Relaxed structures: F-43m InP(111)B on P63/mmc Na3As(0001)

4 cells of InP(111)B on 3 of Na3As(0001), with [1-10] along [1-100]; the film is strained by +4.3% and +4.3% in the plane and −2.4% along its normal. The learned potential PET-MAD placed the film on the substrate, for up to three pairs of terminations. DFT then relaxed up to 6 Å on each side of the interface, with the rest of the substrate held and the rest of the film rigid, and the same atoms of each slab alone.

The interface (15 As, 28 In, 45 Na and 28 P atoms), relaxed in r2SCAN+rVV10:
116
Lattice="0 8.6788 0 -7.5161 -4.3394 0 0 0 57.6" pbc="T T F"
Na -7.514 -1.445 7.15
Na -2.503 -1.445 7.15
Na -5.009 2.894 7.15
As -2.505 1.444 8.579
As -5.01 5.784 8.579
As 0 5.784 8.579
Na -5.009 -0.002 8.66
Na -7.515 4.338 8.66
Na -2.504 4.338 8.66
Na -5.016 2.888 10.147
Na -0.006 2.888 10.147
Na -2.511 7.228 10.147
Na -5.023 -2.895 11.565
Na -2.518 1.445 11.565
Na -0.012 5.784 11.565
As -2.505 -1.446 13.084
Na -5.011 0 13.084
Na 0 0 13.084
As -5.011 2.893 13.084
As 0 2.893 13.084
Na -2.505 4.339 13.084
Na -5.011 -2.893 14.594
Na -2.505 1.447 14.594
Na 0 5.786 14.594
Na -2.505 -1.446 16.038
Na -5.011 2.893 16.038
Na 0 2.893 16.038
As -5.011 -2.893 17.548
Na -5.011 0 17.548
Na 0 0 17.548
As -2.505 1.447 17.548
Na -2.505 4.339 17.548
As 0 5.786 17.548
Na -2.505 -1.446 19.058
Na -5.011 2.893 19.058
Na 0 2.893 19.058
Na -5.011 -2.893 20.502
Na -2.505 1.447 20.502
Na 0 5.786 20.502
As -2.505 -1.446 22.012
Na -5.011 0 22.012
Na 0 0 22.012
As -5.011 2.893 22.012
As 0 2.893 22.012
Na -2.505 4.339 22.012
Na -2.349 1.49 23.471
Na -5.046 5.712 23.47
Na -0.107 5.827 23.466
Na -7.39 -1.162 24.879
Na -4.888 2.457 25.1
Na -2.738 -1.476 25.203
Na -7.45 4.16 25.588
As -5.257 -2.844 26.361
As -7.487 1.352 26.389
As -2.187 1.512 26.382
Na -2.752 4.394 26.962
Na -4.827 -0.033 27.593
In -7.433 -2.089 27.696
Na -5.508 3.251 28.328
Na -1.581 -0.584 28.36
Na -0.817 5.052 29.047
P -3.582 0.45 30.242
P -3.501 4.814 30.172
P -7.334 -1.678 30.276
P -7.321 2.768 30.483
In -2.397 2.625 31.106
In -5.977 0.584 31.185
In -5.959 4.88 31.174
In -2.397 7.005 31.257
P -6.062 0.488 33.724
P -2.29 2.662 33.68
P -6.042 4.867 33.718
P -2.308 7.008 33.775
In -4.801 -1.667 34.481
In -1.043 0.503 34.481
In -4.801 2.673 34.481
In -1.043 4.842 34.481
P -4.803 -1.665 37.034
P -1.044 0.504 37.034
P -4.803 2.674 37.034
P -1.044 4.844 37.034
In -7.306 -1.667 37.798
In -3.548 0.503 37.798
In -7.306 2.673 37.798
In -3.548 4.842 37.798
P -7.308 -1.665 40.351
P -3.55 0.504 40.351
P -7.308 2.674 40.351
P -3.55 4.844 40.351
In -6.053 0.503 41.115
In -2.295 2.673 41.115
In -6.053 4.842 41.115
In -2.295 7.012 41.115
P -6.055 0.504 43.668
P -2.297 2.674 43.668
P -6.055 4.844 43.668
P -2.297 7.013 43.668
In -4.801 -1.667 44.432
In -1.043 0.503 44.432
In -4.801 2.673 44.432
In -1.043 4.842 44.432
P -4.802 -1.667 46.986
P -1.046 0.503 46.987
P -4.8 2.671 46.988
P -1.045 4.84 46.988
In -7.305 2.672 47.703
In -7.324 -1.668 47.773
In -3.541 0.517 47.772
In -3.541 4.828 47.77
P -7.311 2.671 50.312
P -7.511 -1.667 50.367
In -5.968 0.343 50.45
P -3.454 0.677 50.366
P -3.45 4.67 50.364
In -5.965 5.001 50.446
In -2.483 7.011 50.447

The strained slab of F-43m InP(111)B alone (28 In and 28 P atoms), relaxed in r2SCAN+rVV10:
56
Lattice="0 8.6788 0 -7.5161 -4.3394 0 0 0 34.56" pbc="T T F"
In -1.053 4.828 6.663
P -3.549 0.504 7.628
P -7.388 -1.527 7.884
P -7.397 2.517 7.876
P -3.389 4.842 7.885
In -6.06 4.834 8.303
In -5.862 0.498 8.728
In -2.393 2.505 8.734
In -2.396 7.177 8.729
P -6.056 4.839 10.995
P -6.05 0.503 11.261
P -2.298 2.669 11.267
P -2.298 7.015 11.261
In -4.801 -1.667 11.948
In -1.043 0.503 11.948
In -4.801 2.673 11.948
In -1.043 4.842 11.948
P -4.803 -1.665 14.501
P -1.044 0.504 14.501
P -4.803 2.674 14.501
P -1.044 4.844 14.501
In -7.306 -1.667 15.265
In -3.548 0.503 15.265
In -7.306 2.673 15.265
In -3.548 4.842 15.265
P -7.308 -1.665 17.818
P -3.55 0.504 17.818
P -7.308 2.674 17.818
P -3.55 4.844 17.818
In -6.053 0.503 18.582
In -2.295 2.673 18.582
In -6.053 4.842 18.582
In -2.295 7.012 18.582
P -6.055 0.504 21.135
P -2.297 2.674 21.135
P -6.055 4.844 21.135
P -2.297 7.013 21.135
In -4.801 -1.667 21.899
In -1.043 0.503 21.899
In -4.801 2.673 21.899
In -1.043 4.842 21.899
P -4.802 -1.667 24.453
P -1.046 0.503 24.454
P -4.8 2.671 24.455
P -1.045 4.84 24.455
In -7.324 -1.668 25.24
In -3.541 0.517 25.239
In -7.305 2.672 25.17
In -3.541 4.828 25.237
P -7.511 -1.667 27.834
P -3.454 0.677 27.833
P -7.311 2.671 27.778
P -3.45 4.67 27.831
In -5.968 0.343 27.917
In -5.965 5.001 27.913
In -2.483 7.011 27.914

The interface (15 As, 28 In, 45 Na and 28 P atoms), relaxed in r2SCAN+rVV10:
116
Lattice="0 8.6788 0 -7.5161 -4.3394 0 0 0 60.48" pbc="T T F"
Na -7.514 -1.445 7.45
Na -2.503 -1.445 7.45
Na -5.009 2.894 7.45
As -2.505 1.444 8.879
As -5.01 5.784 8.879
As 0 5.784 8.879
Na -5.009 -0.002 8.96
Na -7.515 4.338 8.96
Na -2.504 4.338 8.96
Na -5.016 2.888 10.447
Na -0.006 2.888 10.447
Na -2.511 7.228 10.447
Na -5.023 -2.895 11.864
Na -2.518 1.445 11.864
Na -0.012 5.784 11.864
As -2.505 -1.446 13.384
Na -5.011 0 13.384
Na 0 0 13.384
As -5.011 2.893 13.384
As 0 2.893 13.384
Na -2.505 4.339 13.384
Na -5.011 -2.893 14.894
Na -2.505 1.447 14.894
Na 0 5.786 14.894
Na -2.505 -1.446 16.338
Na -5.011 2.893 16.338
Na 0 2.893 16.338
As -5.011 -2.893 17.848
Na -5.011 0 17.848
Na 0 0 17.848
As -2.505 1.447 17.848
Na -2.505 4.339 17.848
As 0 5.786 17.848
Na -2.505 -1.446 19.358
Na -5.011 2.893 19.358
Na 0 2.893 19.358
Na -5.011 -2.893 20.802
Na -2.505 1.447 20.802
Na 0 5.786 20.802
As -2.505 -1.446 22.312
Na -5.011 0 22.312
Na 0 0 22.312
As -5.011 2.893 22.312
As 0 2.893 22.312
Na -2.505 4.339 22.312
Na -2.543 1.49 23.756
Na -0.037 5.746 23.775
Na -4.952 5.791 23.846
Na -7.345 -1.614 25.341
Na -2.438 -1.173 25.44
Na -5.271 2.793 25.42
Na -2.533 4.366 25.92
As -2.458 1.574 26.622
As -0.095 5.704 26.67
As -4.987 5.748 26.872
Na -4.923 0.095 27.542
Na -0.081 8.542 27.704
Na -0.433 3.164 28.272
Na -4.117 3.214 28.461
Na -2.47 6.222 28.584
P -1.568 -0.509 30.543
P -5.419 1.652 30.551
P -1.737 3.934 30.664
In -3.925 -0.201 31.506
In -0.699 1.704 31.517
In -0.362 6.044 31.548
In -4.03 3.473 31.7
P -4.141 -0.516 34.059
P -0.393 1.677 34.074
P -0.374 6.006 34.11
P -4.162 3.842 34.187
In -6.649 -0.495 34.863
In -2.892 1.644 34.885
In -6.687 3.835 34.876
In -2.864 6.021 34.867
P -6.649 -0.494 37.434
P -2.891 1.676 37.434
P -6.649 3.846 37.434
P -2.891 6.016 37.434
In -5.394 -2.664 38.198
In -1.636 -0.495 38.198
In -5.394 1.675 38.198
In -1.636 3.845 38.198
P -5.396 -2.663 40.751
P -1.638 -0.494 40.751
P -5.396 1.676 40.751
P -1.638 3.846 40.751
In -4.141 -0.495 41.515
In -0.384 1.675 41.515
In -4.141 3.845 41.515
In -0.384 6.014 41.515
P -4.143 -0.494 44.068
P -0.385 1.676 44.068
P -4.143 3.846 44.068
P -0.385 6.016 44.068
In -6.647 -0.495 44.833
In -2.889 1.675 44.833
In -6.647 3.845 44.833
In -2.889 6.014 44.833
P -6.649 -0.494 47.386
P -2.891 1.676 47.386
P -6.649 3.846 47.386
P -2.891 6.016 47.386
In -5.394 1.681 48.05
In -1.641 3.847 48.046
In -5.392 -2.668 48.051
In -1.637 -0.492 48.405
P -5.382 -2.695 50.598
P -5.38 1.711 50.592
P -1.672 3.845 50.593
In -4.142 3.845 50.784
P -1.64 -0.495 51.121
In -4.42 -0.489 51.627
In -0.253 1.911 51.626
In -0.253 5.778 51.628
P -6.652 -0.491 53.116

The strained slab of F-43m InP(111)B alone (28 In and 28 P atoms), relaxed in r2SCAN+rVV10:
56
Lattice="0 8.6788 0 -7.5161 -4.3394 0 0 0 35.84" pbc="T T F"
P -1.62 -0.557 6.658
P -5.457 1.658 6.657
P -1.616 3.881 6.657
In -3.87 -0.024 7.674
In -0.951 1.661 7.672
In -3.87 3.346 7.672
In -0.391 6.001 7.66
P -4.167 -0.542 10.17
P -0.351 1.663 10.168
P -4.165 3.865 10.168
P -0.389 6.002 10.223
In -6.664 -0.488 10.94
In -2.895 1.661 10.947
In -6.663 3.813 10.94
In -2.871 6 10.94
P -6.649 -0.509 13.503
P -2.891 1.661 13.503
P -6.649 3.83 13.503
P -2.891 6 13.503
In -5.394 -2.68 14.267
In -1.636 -0.51 14.267
In -5.394 1.659 14.267
In -1.636 3.829 14.267
P -5.396 -2.679 16.82
P -1.638 -0.509 16.82
P -5.396 1.661 16.82
P -1.638 3.83 16.82
In -4.141 -0.51 17.584
In -0.384 1.659 17.584
In -4.141 3.829 17.584
In -0.384 5.999 17.584
P -4.143 -0.509 20.137
P -0.385 1.661 20.137
P -4.143 3.83 20.137
P -0.385 6 20.137
In -6.647 -0.51 20.901
In -2.889 1.659 20.901
In -6.647 3.829 20.901
In -2.889 5.999 20.901
P -6.649 -0.509 23.454
P -2.891 1.661 23.454
P -6.649 3.83 23.454
P -2.891 6 23.454
In -5.392 -2.684 24.12
In -5.394 1.666 24.119
In -1.641 3.832 24.115
In -1.637 -0.507 24.474
P -5.382 -2.711 26.667
P -5.38 1.695 26.661
P -1.672 3.83 26.662
In -4.142 3.83 26.853
P -1.64 -0.51 27.19
In -4.42 -0.505 27.696
In -0.253 1.895 27.695
In -0.253 5.763 27.697
P -6.652 -0.506 29.185
